Relaxed structures from a DFT study of these cases:
- MoO2Cl2 adsorbed on a full inhibitor layer of (diethylamino)trimethylsilane (bound by SiMe3(NEt2) → C4H10N* + SiC3H9*; 1.3 per nm²) on bare Mo(110)
- the reaction MoO2Cl2 → MoO2Cl* + Cl* at a full inhibitor layer of (diethylamino)trimethylsilane (bound by SiMe3(NEt2) → C4H10N* + SiC3H9*; 1.3 per nm²) on bare Mo(110)
- MoO2Cl2 adsorbed on a full inhibitor layer of (diethylamino)trimethylsilane (bound by SiMe3(NEt2) → C4H10N* + SiC3H9*; 1.3 per nm²), less one molecule per cell, on bare Mo(110)
- the reaction MoO2Cl2 → MoO2Cl* + Cl* at a full inhibitor layer of (diethylamino)trimethylsilane (bound by SiMe3(NEt2) → C4H10N* + SiC3H9*; 1.3 per nm²), less one molecule per cell, on bare Mo(110)

They can include metastable forms and reference structures, such as a clean host or a free molecule. Learned potentials proposed many of the starting structures, and made any amorphous part.

A slab (C14Cl2H38Mo89N2O2Si2), relaxed in r2SCAN+rVV10 with the first 44 atoms held:
149
Lattice="12.9631 0 0 -6.1003 11.8623 0 0 0 27.5" pbc="T T F"
Mo 6.482 0 6
Mo 9.15 0.539 6
Mo 11.819 1.078 6
Mo 1.525 1.618 6
Mo 4.194 2.157 6
Mo 6.863 2.696 6
Mo 9.532 3.235 6
Mo -0.762 3.774 6
Mo 1.906 4.314 6
Mo 4.575 4.853 6
Mo 7.244 5.392 6
Mo -3.05 5.931 6
Mo -0.381 6.47 6
Mo 2.288 7.01 6
Mo 4.957 7.549 6
Mo 7.625 8.088 6
Mo -2.669 8.627 6
Mo 0 9.166 6
Mo 2.669 9.706 6
Mo 5.338 10.245 6
Mo -4.957 10.784 6
Mo -2.288 11.323 6
Mo 0 0 8.223
Mo 2.669 0.539 8.223
Mo 5.338 1.078 8.223
Mo 8.007 1.618 8.223
Mo 10.676 2.157 8.223
Mo 0.381 2.696 8.223
Mo 3.05 3.235 8.223
Mo 5.719 3.774 8.223
Mo 8.388 4.314 8.223
Mo -1.906 4.853 8.223
Mo 0.763 5.392 8.223
Mo 3.431 5.931 8.223
Mo 6.1 6.47 8.223
Mo 8.769 7.01 8.223
Mo -1.525 7.549 8.223
Mo 1.144 8.088 8.223
Mo 3.813 8.627 8.223
Mo 6.482 9.166 8.223
Mo -3.813 9.706 8.223
Mo -1.144 10.245 8.223
Mo 1.525 10.784 8.223
Mo 4.194 11.323 8.223
Mo 1.519 1.611 10.439
Mo -0.754 3.776 10.45
Mo 7.24 5.396 10.446
Mo 9.897 5.932 10.449
Mo -0.387 6.472 10.429
Mo -2.654 8.625 10.434
Mo 0.022 9.166 10.45
Mo 9.14 0.544 10.49
Mo 11.787 1.059 10.483
Mo 4.192 2.147 10.451
Mo 6.866 2.691 10.48
Mo 9.536 3.247 10.461
Mo 1.92 4.328 10.464
Mo 4.585 4.848 10.46
Mo 2.28 6.995 10.473
Mo 4.955 7.551 10.469
Mo 7.63 8.099 10.465
Mo 2.694 9.736 10.482
Mo 5.333 10.255 10.455
Mo -4.969 10.77 10.461
Mo -2.295 11.317 10.461
Mo 0.371 11.857 10.464
Mo 8.005 1.615 12.548
Mo 5.706 3.797 12.539
Mo 8.79 6.998 12.54
Mo 1.118 8.088 12.54
Mo 0.018 0.026 12.564
Mo 2.66 0.524 12.562
Mo 0.393 2.706 12.551
Mo 3.051 3.201 12.556
Mo -1.886 4.899 12.564
Mo 6.067 6.455 12.586
Mo -1.521 7.552 12.564
Mo 3.844 8.626 12.572
Mo -1.179 10.229 12.577
Mo 5.323 1.056 12.718
Mo 10.672 2.193 12.685
Mo 8.378 4.331 12.706
Mo 0.787 5.332 12.688
Mo 3.401 5.971 12.687
Mo 6.526 9.11 12.652
Mo -3.838 9.729 12.681
Mo 1.546 10.773 12.692
Mo 4.23 11.319 12.847
N 2.109 5.544 14.435
N 7.813 9.45 14.419
H 7.353 4.04 14.533
H 3.001 3.604 14.634
H 11.097 1.647 14.705
H 5.353 1.912 14.729
H 2.269 10.316 14.693
H 6.924 11.383 14.657
Si 10.07 4.134 14.809
H 1.255 7.447 14.759
H 8.591 7.512 14.781
Si -0.266 11.146 14.812
O 4.367 11.321 14.801
H -3.509 11.595 15.079
H 0.546 3.377 15.187
C 2.461 4.363 15.25
H 6.179 7.23 15.187
C -5.446 10.641 15.239
C 8.2 4.118 15.274
C 1.769 6.659 15.347
C 8.054 8.309 15.333
C 1.586 10.911 15.34
C 5.432 1.045 15.439
C 10.729 2.451 15.379
H 3.629 7.756 15.362
H 8.071 0.058 15.5
H -2.119 9.647 15.672
H 7.967 5.019 15.842
H 8.053 3.24 15.911
C 1.302 3.66 15.931
C -4.257 11.355 15.851
H 4.474 1.031 15.963
H 9.955 2.004 16.006
H 11.599 2.642 16.009
H 3.224 4.64 15.988
H -1.112 5.44 15.983
H -2.627 6.34 15.963
C 6.803 7.709 15.955
H -0.521 8.988 15.977
C -1.111 9.909 15.984
H 6.817 10.368 16.031
H 6.219 1.348 16.136
C -2.193 5.346 16.09
H 1.01 6.325 16.066
C 2.935 7.291 16.073
H -4.21 8.618 16.121
H 1.508 0.419 16.317
H 1.514 10.345 16.276
H 1.649 2.753 16.428
H 6.184 8.456 16.455
H -3.767 10.752 16.616
Mo 3.969 11.32 16.621
H 0.819 4.288 16.682
H 3.502 6.573 16.669
H 7.076 6.954 16.696
H 2.579 8.064 16.752
H -1.141 10.298 17.007
H -2.416 4.987 17.101
O 4.016 9.776 17.255
Cl 11.966 0.342 17.62
Cl 8.706 0.904 17.9

A slab (C14Cl2H38Mo89N2O2Si2), relaxed in r2SCAN+rVV10 with the first 44 atoms held:
149
Lattice="12.9631 0 0 -6.1003 11.8623 0 0 0 27.5" pbc="T T F"
Mo 6.482 0 6
Mo 9.15 0.539 6
Mo 11.819 1.078 6
Mo 1.525 1.618 6
Mo 4.194 2.157 6
Mo 6.863 2.696 6
Mo 9.532 3.235 6
Mo -0.762 3.774 6
Mo 1.906 4.314 6
Mo 4.575 4.853 6
Mo 7.244 5.392 6
Mo -3.05 5.931 6
Mo -0.381 6.47 6
Mo 2.288 7.01 6
Mo 4.957 7.549 6
Mo 7.625 8.088 6
Mo -2.669 8.627 6
Mo 0 9.166 6
Mo 2.669 9.706 6
Mo 5.338 10.245 6
Mo -4.957 10.784 6
Mo -2.288 11.323 6
Mo 0 0 8.223
Mo 2.669 0.539 8.223
Mo 5.338 1.078 8.223
Mo 8.007 1.618 8.223
Mo 10.676 2.157 8.223
Mo 0.381 2.696 8.223
Mo 3.05 3.235 8.223
Mo 5.719 3.774 8.223
Mo 8.388 4.314 8.223
Mo -1.906 4.853 8.223
Mo 0.763 5.392 8.223
Mo 3.431 5.931 8.223
Mo 6.1 6.47 8.223
Mo 8.769 7.01 8.223
Mo -1.525 7.549 8.223
Mo 1.144 8.088 8.223
Mo 3.813 8.627 8.223
Mo 6.482 9.166 8.223
Mo -3.813 9.706 8.223
Mo -1.144 10.245 8.223
Mo 1.525 10.784 8.223
Mo 4.194 11.323 8.223
Mo 1.519 1.611 10.437
Mo 4.192 2.148 10.45
Mo 7.242 5.395 10.446
Mo -0.388 6.472 10.433
Mo -2.655 8.624 10.434
Mo 0.021 9.164 10.449
Mo 9.14 0.546 10.487
Mo 11.788 1.059 10.482
Mo 6.865 2.693 10.477
Mo 9.536 3.247 10.461
Mo -0.755 3.776 10.451
Mo 1.919 4.329 10.464
Mo 4.584 4.849 10.462
Mo 9.898 5.931 10.451
Mo 2.281 6.996 10.472
Mo 4.955 7.55 10.468
Mo 7.631 8.098 10.466
Mo 2.695 9.738 10.48
Mo 5.335 10.256 10.452
Mo -4.968 10.77 10.462
Mo -2.293 11.316 10.461
Mo 0.369 11.856 10.463
Mo 8.004 1.617 12.544
Mo 0.389 2.707 12.548
Mo 5.704 3.8 12.538
Mo 8.791 6.995 12.543
Mo 1.125 8.083 12.544
Mo 0.018 0.028 12.564
Mo 2.657 0.526 12.563
Mo 3.045 3.205 12.553
Mo -1.885 4.893 12.573
Mo 6.068 6.458 12.588
Mo -1.518 7.55 12.566
Mo 3.843 8.621 12.569
Mo 6.527 9.107 12.649
Mo -1.181 10.231 12.58
Mo 5.321 1.059 12.715
Mo 10.673 2.193 12.692
Mo 8.378 4.331 12.706
Mo 0.79 5.334 12.693
Mo 3.409 5.976 12.696
Mo -3.837 9.732 12.68
Mo 1.541 10.773 12.677
Mo 4.225 11.317 12.847
N 2.121 5.546 14.438
N 7.813 9.46 14.415
H 7.343 4.048 14.526
H 2.868 3.538 14.602
H 6.905 11.388 14.638
H 11.02 1.589 14.713
H 5.34 1.928 14.717
H 1.589 7.559 14.737
H 2.235 10.298 14.715
Si 10.064 4.105 14.815
H 8.594 7.525 14.778
Si -0.28 11.157 14.811
O 4.331 11.285 14.788
H -3.529 11.609 15.094
C 2.481 4.364 15.245
H 6.18 7.259 15.214
C -5.466 10.65 15.227
C 8.19 4.098 15.27
C 8.062 8.324 15.333
C 1.58 10.943 15.338
H 8.071 0.096 15.426
C 5.408 1.06 15.426
C 10.715 2.42 15.386
H 0.507 3.531 15.404
C 1.732 6.647 15.353
H 0.754 6.431 15.798
H -2.128 9.713 15.77
H 4.442 1.043 15.934
H 8.031 3.211 15.89
H 3.341 4.6 15.88
H 7.966 4.992 15.854
C -4.291 11.376 15.853
H 11.617 2.596 15.974
H -2.605 6.309 15.971
H 3.719 7.2 16.002
C 6.823 7.724 15.976
H -0.534 9.005 15.993
C -1.096 9.943 16.025
H 6.785 10.376 16.007
H 6.183 1.363 16.138
H 9.96 2 16.056
C 1.351 3.767 16.062
C -2.209 5.302 16.115
H -1.122 5.356 16.052
H -4.191 8.637 16.11
H 1.46 0.444 16.3
H 1.489 10.443 16.311
C 2.737 6.991 16.435
H 1.679 2.846 16.547
H 6.22 8.469 16.498
H -3.815 10.785 16.638
Mo 3.886 11.237 16.603
H 7.106 6.958 16.701
H 1.002 4.449 16.839
H 2.411 7.884 16.965
H -1.057 10.34 17.047
H -2.481 4.951 17.117
H 2.839 6.195 17.174
O 3.928 9.665 17.162
Cl 11.885 0.232 17.624
Cl 8.652 0.817 17.921

A slab (C14Cl2H38Mo89N2O2Si2, net moment 1.1 μB), relaxed in r2SCAN+rVV10 with the first 44 atoms held:
149
Lattice="12.9631 0 0 -6.1003 11.8623 0 0 0 27.5" pbc="T T F"
Mo 6.482 0 6
Mo 9.15 0.539 6
Mo 11.819 1.078 6
Mo 1.525 1.618 6
Mo 4.194 2.157 6
Mo 6.863 2.696 6
Mo 9.532 3.235 6
Mo -0.762 3.774 6
Mo 1.906 4.314 6
Mo 4.575 4.853 6
Mo 7.244 5.392 6
Mo -3.05 5.931 6
Mo -0.381 6.47 6
Mo 2.288 7.01 6
Mo 4.957 7.549 6
Mo 7.625 8.088 6
Mo -2.669 8.627 6
Mo 0 9.166 6
Mo 2.669 9.706 6
Mo 5.338 10.245 6
Mo -4.957 10.784 6
Mo -2.288 11.323 6
Mo 0 0 8.223
Mo 2.669 0.539 8.223
Mo 5.338 1.078 8.223
Mo 8.007 1.618 8.223
Mo 10.676 2.157 8.223
Mo 0.381 2.696 8.223
Mo 3.05 3.235 8.223
Mo 5.719 3.774 8.223
Mo 8.388 4.314 8.223
Mo -1.906 4.853 8.223
Mo 0.763 5.392 8.223
Mo 3.431 5.931 8.223
Mo 6.1 6.47 8.223
Mo 8.769 7.01 8.223
Mo -1.525 7.549 8.223
Mo 1.144 8.088 8.223
Mo 3.813 8.627 8.223
Mo 6.482 9.166 8.223
Mo -3.813 9.706 8.223
Mo -1.144 10.245 8.223
Mo 1.525 10.784 8.223
Mo 4.194 11.323 8.223
Mo 1.519 1.614 10.438
Mo -0.753 3.776 10.45
Mo 7.241 5.394 10.448
Mo 9.899 5.929 10.448
Mo -0.386 6.472 10.431
Mo -2.658 8.622 10.429
Mo 0.025 9.169 10.45
Mo 9.14 0.543 10.499
Mo 11.789 1.06 10.486
Mo 4.192 2.148 10.451
Mo 6.867 2.691 10.48
Mo 9.535 3.246 10.461
Mo 1.92 4.329 10.466
Mo 4.587 4.847 10.459
Mo 2.282 6.995 10.472
Mo 4.956 7.551 10.47
Mo 7.628 8.098 10.465
Mo 2.696 9.735 10.483
Mo 5.331 10.254 10.46
Mo -4.971 10.77 10.461
Mo -2.294 11.318 10.455
Mo 0.371 11.857 10.46
Mo 5.704 3.794 12.539
Mo 8.795 6.995 12.539
Mo 1.121 8.09 12.538
Mo 0.018 0.025 12.558
Mo 2.66 0.526 12.559
Mo 8.001 1.615 12.553
Mo 0.398 2.71 12.551
Mo 3.05 3.202 12.561
Mo -1.885 4.898 12.566
Mo 6.068 6.452 12.589
Mo -1.521 7.552 12.563
Mo 3.85 8.626 12.575
Mo -1.19 10.225 12.559
Mo 5.32 1.057 12.716
Mo 10.677 2.192 12.685
Mo 8.38 4.329 12.707
Mo 0.789 5.338 12.694
Mo 3.403 5.97 12.681
Mo 6.532 9.105 12.656
Mo -3.833 9.728 12.672
Mo 1.543 10.775 12.713
Mo 4.232 11.315 12.824
N 2.118 5.584 14.439
N 7.834 9.429 14.42
H 7.352 4.069 14.531
H 2.312 10.412 14.602
H 11.177 1.691 14.691
H 5.331 1.897 14.728
H 3.006 3.648 14.654
H 6.972 11.361 14.672
Si 10.068 4.129 14.814
H 1.265 7.492 14.755
H 8.643 7.497 14.754
Si -0.284 11.121 14.796
O 4.426 11.371 14.84
H -3.439 11.501 15.052
H 0.554 3.426 15.212
H 6.236 7.177 15.177
C -5.399 10.617 15.249
C 8.199 4.08 15.277
C 2.47 4.41 15.267
C 1.808 6.719 15.338
H 3.666 7.824 15.261
C 8.095 8.281 15.318
C 1.55 10.901 15.264
C 5.395 1.019 15.425
C 10.751 2.454 15.38
H 1.955 11.86 15.574
H -2.124 9.616 15.712
C -4.191 11.323 15.835
H 4.429 1.002 15.933
H 8.04 3.167 15.857
H 7.973 4.949 15.897
C 6.863 7.654 15.946
H 9.981 1.954 15.969
H -1.364 2.67 16.032
C 1.309 3.715 15.954
H 3.232 4.695 16.002
H -1.121 5.466 15.963
H -2.649 6.342 15.963
C 2.999 7.371 16.007
H -0.512 8.962 15.955
C -1.105 9.88 15.983
H 6.173 1.31 16.138
C -2.199 5.355 16.084
H 1.079 6.397 16.093
H -4.164 8.589 16.102
H 1.552 10.216 16.12
H 6.885 10.335 16.063
H 1.604 0.418 16.255
H 1.653 2.813 16.463
H 6.24 8.383 16.464
H 3.593 6.666 16.59
H -3.72 10.742 16.629
H 0.826 4.353 16.697
H 7.154 6.891 16.671
H 2.672 8.158 16.686
Mo 4.421 11.298 16.671
H -1.093 10.27 17.007
H -2.402 4.993 17.098
O 4.411 9.732 17.283
Cl 12.262 0.535 17.735
Cl 8.944 0.661 17.896

A slab (C14H38Mo88N2Si2), relaxed in r2SCAN+rVV10 with the first 44 atoms held:
144
Lattice="12.9631 0 0 -6.1003 11.8623 0 0 0 25" pbc="T T F"
Mo 6.482 0 6
Mo 9.15 0.539 6
Mo 11.819 1.078 6
Mo 1.525 1.618 6
Mo 4.194 2.157 6
Mo 6.863 2.696 6
Mo 9.532 3.235 6
Mo -0.762 3.774 6
Mo 1.906 4.314 6
Mo 4.575 4.853 6
Mo 7.244 5.392 6
Mo -3.05 5.931 6
Mo -0.381 6.47 6
Mo 2.288 7.01 6
Mo 4.957 7.549 6
Mo 7.625 8.088 6
Mo -2.669 8.627 6
Mo 0 9.166 6
Mo 2.669 9.706 6
Mo 5.338 10.245 6
Mo -4.957 10.784 6
Mo -2.288 11.323 6
Mo 0 0 8.223
Mo 2.669 0.539 8.223
Mo 5.338 1.078 8.223
Mo 8.007 1.618 8.223
Mo 10.676 2.157 8.223
Mo 0.381 2.696 8.223
Mo 3.05 3.235 8.223
Mo 5.719 3.774 8.223
Mo 8.388 4.314 8.223
Mo -1.906 4.853 8.223
Mo 0.763 5.392 8.223
Mo 3.431 5.931 8.223
Mo 6.1 6.47 8.223
Mo 8.769 7.01 8.223
Mo -1.525 7.549 8.223
Mo 1.144 8.088 8.223
Mo 3.813 8.627 8.223
Mo 6.482 9.166 8.223
Mo -3.813 9.706 8.223
Mo -1.144 10.245 8.223
Mo 1.525 10.784 8.223
Mo 4.194 11.323 8.223
Mo 11.818 1.086 10.449
Mo 1.525 1.618 10.439
Mo 4.195 2.149 10.449
Mo 7.247 5.394 10.446
Mo -0.392 6.47 10.445
Mo -2.658 8.628 10.445
Mo 2.666 9.703 10.445
Mo 9.145 0.545 10.477
Mo 6.868 2.691 10.477
Mo 9.544 3.247 10.461
Mo -0.759 3.784 10.469
Mo 1.919 4.328 10.468
Mo 4.589 4.847 10.457
Mo 9.9 5.931 10.463
Mo 2.28 6.994 10.475
Mo 4.956 7.549 10.469
Mo 7.633 8.104 10.475
Mo 0.013 9.167 10.463
Mo 5.324 10.251 10.457
Mo -4.969 10.77 10.468
Mo -2.291 11.314 10.469
Mo 0.369 11.851 10.461
Mo 8.007 1.618 12.528
Mo 5.71 3.799 12.535
Mo 8.793 6.999 12.548
Mo 1.122 8.098 12.548
Mo 4.203 11.298 12.535
Mo 0.003 0.029 12.561
Mo 2.655 0.528 12.56
Mo 0.395 2.707 12.56
Mo 3.047 3.206 12.561
Mo -1.879 4.86 12.613
Mo 6.073 6.463 12.591
Mo -1.525 7.548 12.581
Mo 3.841 8.634 12.59
Mo -1.172 10.237 12.612
Mo 5.315 1.066 12.716
Mo 10.699 2.169 12.717
Mo 8.382 4.328 12.708
Mo 0.799 5.34 12.717
Mo 3.41 5.983 12.679
Mo 6.503 9.114 12.678
Mo -3.85 9.756 12.717
Mo 1.532 10.77 12.708
N 2.153 5.608 14.463
N 7.759 9.489 14.464
H 3.018 3.661 14.637
H 7.372 4.204 14.572
H 2.541 10.893 14.572
H 6.881 11.431 14.638
H 10.727 1.256 14.68
H 5.29 1.979 14.681
Si 10.067 3.873 14.817
H 1.355 7.537 14.778
H 8.574 7.569 14.789
Si -0.154 11.224 14.817
C 8.208 4.021 15.306
C 2.549 4.442 15.277
H 6.177 7.298 15.316
H 3.756 7.753 15.348
C 7.367 10.658 15.277
C 1.705 11.074 15.306
C 5.42 1.12 15.392
C 10.594 2.115 15.391
H 0.627 3.473 15.397
C 1.847 6.74 15.368
C 8.06 8.358 15.371
H -3.675 11.636 15.365
H 8.101 0.134 15.812
H 7.912 3.097 15.809
H 4.461 1.045 15.91
H 11.552 2.19 15.911
H 3.375 4.722 15.944
H 8.109 4.86 15.999
H -1.013 5.082 15.976
H -2.505 6.019 16.016
H -0.542 9.077 16.013
H -2.037 10.007 15.967
H 1.803 10.233 15.997
H 6.555 10.377 15.958
C -4.484 11.348 16.047
H 6.178 1.485 16.092
H 9.836 1.748 16.089
C 1.444 3.763 16.068
C -2.092 5.012 16.111
H 1.086 6.432 16.098
C 3.04 7.358 16.08
C 6.861 7.726 16.06
H -4.161 8.673 16.116
C -0.96 10.082 16.107
H 1.227 0.391 16.519
H 1.837 2.861 16.543
H 3.568 6.643 16.713
H 7.192 6.925 16.726
H 2.707 8.181 16.717
H 6.295 8.443 16.658
H -4.067 10.712 16.83
H 1.04 4.408 16.851
H -2.298 4.639 17.121
H -0.759 10.455 17.118

A slab (C7Cl2H19Mo89NO2Si), relaxed in r2SCAN+rVV10 with the first 44 atoms held:
121
Lattice="12.9631 0 0 -6.1003 11.8623 0 0 0 25" pbc="T T F"
Mo 6.482 0 6
Mo 9.15 0.539 6
Mo 11.819 1.078 6
Mo 1.525 1.618 6
Mo 4.194 2.157 6
Mo 6.863 2.696 6
Mo 9.532 3.235 6
Mo -0.762 3.774 6
Mo 1.906 4.314 6
Mo 4.575 4.853 6
Mo 7.244 5.392 6
Mo -3.05 5.931 6
Mo -0.381 6.47 6
Mo 2.288 7.01 6
Mo 4.957 7.549 6
Mo 7.625 8.088 6
Mo -2.669 8.627 6
Mo 0 9.166 6
Mo 2.669 9.706 6
Mo 5.338 10.245 6
Mo -4.957 10.784 6
Mo -2.288 11.323 6
Mo 0 0 8.223
Mo 2.669 0.539 8.223
Mo 5.338 1.078 8.223
Mo 8.007 1.618 8.223
Mo 10.676 2.157 8.223
Mo 0.381 2.696 8.223
Mo 3.05 3.235 8.223
Mo 5.719 3.774 8.223
Mo 8.388 4.314 8.223
Mo -1.906 4.853 8.223
Mo 0.763 5.392 8.223
Mo 3.431 5.931 8.223
Mo 6.1 6.47 8.223
Mo 8.769 7.01 8.223
Mo -1.525 7.549 8.223
Mo 1.144 8.088 8.223
Mo 3.813 8.627 8.223
Mo 6.482 9.166 8.223
Mo -3.813 9.706 8.223
Mo -1.144 10.245 8.223
Mo 1.525 10.784 8.223
Mo 4.194 11.323 8.223
Mo 4.191 2.154 10.45
Mo 6.861 2.69 10.443
Mo 9.533 3.235 10.439
Mo 4.592 4.857 10.447
Mo 7.606 8.085 10.438
Mo 2.673 9.707 10.447
Mo 9.151 0.541 10.461
Mo 11.814 1.077 10.451
Mo 1.526 1.61 10.458
Mo -0.748 3.783 10.466
Mo 1.935 4.327 10.457
Mo 7.252 5.398 10.47
Mo -3.048 5.943 10.488
Mo -0.393 6.459 10.469
Mo 2.273 6.988 10.48
Mo 4.943 7.543 10.467
Mo -2.682 8.632 10.452
Mo 0.001 9.173 10.48
Mo 5.344 10.257 10.457
Mo -4.956 10.787 10.451
Mo -2.278 11.327 10.484
Mo 0.372 11.85 10.474
Mo 8.014 1.659 12.548
Mo 0.418 2.663 12.539
Mo 5.691 3.787 12.546
Mo 1.208 8.156 12.547
Mo 0.01 0 12.61
Mo 2.646 0.503 12.587
Mo 10.645 2.149 12.638
Mo 3.048 3.234 12.555
Mo 8.307 4.301 12.608
Mo -1.867 4.762 12.58
Mo 6.056 6.472 12.621
Mo 3.839 8.659 12.57
Mo 6.487 9.183 12.569
Mo -3.837 9.684 12.59
Mo 4.228 11.35 12.579
Mo 5.315 1.121 12.684
Mo 3.397 5.966 12.702
Mo 8.793 7.059 12.689
Mo -1.521 7.535 12.692
Mo -1.187 10.191 12.692
Mo 1.561 10.803 12.685
Mo 0.804 5.367 12.766
O -0.85 6.024 13.993
N 2.139 5.702 14.474
H 5.145 2.069 14.632
H 1.34 7.664 14.703
H -1.845 9.511 14.69
H 2.454 10.653 14.712
Si -0.065 11.444 14.709
H 2.895 3.741 14.756
Cl 7.779 5.864 14.767
Mo -2.713 6.314 14.822
Cl 10.431 3.738 14.912
H 0.446 3.574 15.221
C 2.386 4.531 15.347
C 1.829 6.873 15.319
H 3.75 7.872 15.283
C 5.523 1.296 15.359
C -1.278 10.162 15.407
C 1.664 11.048 15.4
H 6.372 1.778 15.847
H 8.206 0.076 15.85
C 1.15 3.921 15.987
H 1.053 6.605 16.047
O -2.582 7.474 16.045
C 3.025 7.496 16.016
H -0.764 9.431 16.035
H -2.069 10.65 15.979
H 4.694 1.183 16.062
H 3.122 4.798 16.115
H 1.558 10.263 16.152
H 1.433 3.06 16.596
H 0.618 4.629 16.625
H 3.545 6.776 16.649
H 2.709 8.328 16.648

A slab (C7Cl2H19Mo89NO2Si), relaxed in r2SCAN+rVV10 with the first 44 atoms held:
121
Lattice="12.9631 0 0 -6.1003 11.8623 0 0 0 25" pbc="T T F"
Mo 6.482 0 6
Mo 9.15 0.539 6
Mo 11.819 1.078 6
Mo 1.525 1.618 6
Mo 4.194 2.157 6
Mo 6.863 2.696 6
Mo 9.532 3.235 6
Mo -0.762 3.774 6
Mo 1.906 4.314 6
Mo 4.575 4.853 6
Mo 7.244 5.392 6
Mo -3.05 5.931 6
Mo -0.381 6.47 6
Mo 2.288 7.01 6
Mo 4.957 7.549 6
Mo 7.625 8.088 6
Mo -2.669 8.627 6
Mo 0 9.166 6
Mo 2.669 9.706 6
Mo 5.338 10.245 6
Mo -4.957 10.784 6
Mo -2.288 11.323 6
Mo 0 0 8.223
Mo 2.669 0.539 8.223
Mo 5.338 1.078 8.223
Mo 8.007 1.618 8.223
Mo 10.676 2.157 8.223
Mo 0.381 2.696 8.223
Mo 3.05 3.235 8.223
Mo 5.719 3.774 8.223
Mo 8.388 4.314 8.223
Mo -1.906 4.853 8.223
Mo 0.763 5.392 8.223
Mo 3.431 5.931 8.223
Mo 6.1 6.47 8.223
Mo 8.769 7.01 8.223
Mo -1.525 7.549 8.223
Mo 1.144 8.088 8.223
Mo 3.813 8.627 8.223
Mo 6.482 9.166 8.223
Mo -3.813 9.706 8.223
Mo -1.144 10.245 8.223
Mo 1.525 10.784 8.223
Mo 4.194 11.323 8.223
Mo 11.776 1.144 10.387
Mo 9.513 3.261 10.445
Mo 4.589 4.851 10.447
Mo 2.665 9.706 10.437
Mo 5.325 10.223 10.429
Mo -4.915 10.747 10.431
Mo -2.274 11.303 10.444
Mo 6.479 0.005 10.455
Mo 9.146 0.544 10.466
Mo 1.506 1.618 10.461
Mo 4.178 2.149 10.486
Mo 6.865 2.695 10.467
Mo -0.767 3.8 10.474
Mo 1.909 4.297 10.52
Mo 7.243 5.405 10.465
Mo -3.052 5.936 10.468
Mo -0.379 6.458 10.457
Mo 2.283 6.987 10.473
Mo 4.961 7.548 10.467
Mo 7.629 8.089 10.48
Mo -2.66 8.596 10.452
Mo 0.011 9.163 10.461
Mo 6.743 11.827 12.412
Mo 1.14 8.081 12.545
Mo 8.022 1.686 12.573
Mo 10.685 2.142 12.616
Mo 3.083 3.221 12.63
Mo 5.706 3.813 12.569
Mo 8.388 4.329 12.597
Mo -1.871 4.862 12.581
Mo 6.09 6.483 12.611
Mo 8.768 7.024 12.61
Mo -1.549 7.537 12.585
Mo 3.845 8.657 12.574
Mo -1.117 10.218 12.559
Mo 4.138 11.311 12.563
Mo 2.749 0.508 12.687
Mo 5.388 1.094 12.688
Mo 0.784 5.362 12.738
Mo 3.397 5.974 12.69
Mo -3.81 9.719 12.685
Mo 1.536 10.78 12.689
Mo 0.379 2.704 12.76
Mo 6.405 9.14 12.765
O 1.967 1.977 13.994
O -3.615 11.012 14.276
Mo 0.816 0.226 14.459
N 2.105 5.856 14.468
H 5.223 2.009 14.619
H 1.438 7.9 14.599
H 2.52 10.8 14.614
Si -0.131 11.268 14.784
H 2.689 3.873 14.86
Cl -0.926 2.073 14.958
C 1.809 7.072 15.25
Cl 6.637 9.962 15.221
C 5.351 1.138 15.32
C 1.713 11.172 15.305
C 2.472 4.782 15.428
H 3.826 7.864 15.354
H 8.165 0.282 15.653
H 4.37 1.014 15.784
H -2.082 10.072 15.811
H 3.414 5.044 15.921
H 0.963 6.879 15.918
H -0.609 9.091 15.91
H 0.425 4.351 15.984
C 2.985 7.645 16.025
C -1.008 10.104 15.992
H 6.064 1.53 16.052
H 1.763 10.452 16.125
C 1.404 4.443 16.459
H 2.694 8.569 16.526
H 3.342 6.955 16.79
H 1.642 3.485 16.925
H -0.836 10.464 17.013
H 1.34 5.19 17.252
